Relaxed surfaces of Sr3Ru2O7 (Ccce)

Miller indices refer to the conventional cell with roughly a = 5.5 Å, b = 20.7 Å, c = 5.5 Å. A slab's termination, or an adsorbate's site, needn't be the most stable one. Unless it was free, the lattice is the bulk crystal's, which may come from another functional.

A (010) slab with CH3 added as an adsorbate (CH3O14Ru4Sr6, net moment 7 μB), relaxed in RPBE with the first 14 atoms held:
28
Lattice="5.621 0 0 0 5.6212 0 0 0 23.5495" pbc="T T F"
O 0 1.405 6.454
O 2.811 4.216 6.454
Sr 2.811 1.405 6.647
Sr 0 4.216 6.647
O 3.953 0.263 8.49
Ru 0 1.405 8.472
O 1.668 2.547 8.49
O 4.479 3.074 8.49
Ru 2.811 4.216 8.472
O 1.142 5.358 8.49
O 0 1.405 10.525
Sr 2.811 1.405 10.525
Sr 0 4.216 10.525
O 2.811 4.216 10.525
Ru 2.828 4.215 12.451
Ru 5.617 1.409 12.606
O 1.648 0.215 12.668
O 3.975 2.589 12.687
O 1.195 3.05 12.666
O 4.442 5.381 12.683
Sr 2.757 1.409 14.446
Sr 0.062 4.238 14.446
O 0.007 1.42 14.656
O 2.612 4.294 15.319
C 2.983 4.204 16.678
H 3.586 3.293 16.918
H 3.606 5.063 17.027
H 2.112 4.17 17.371
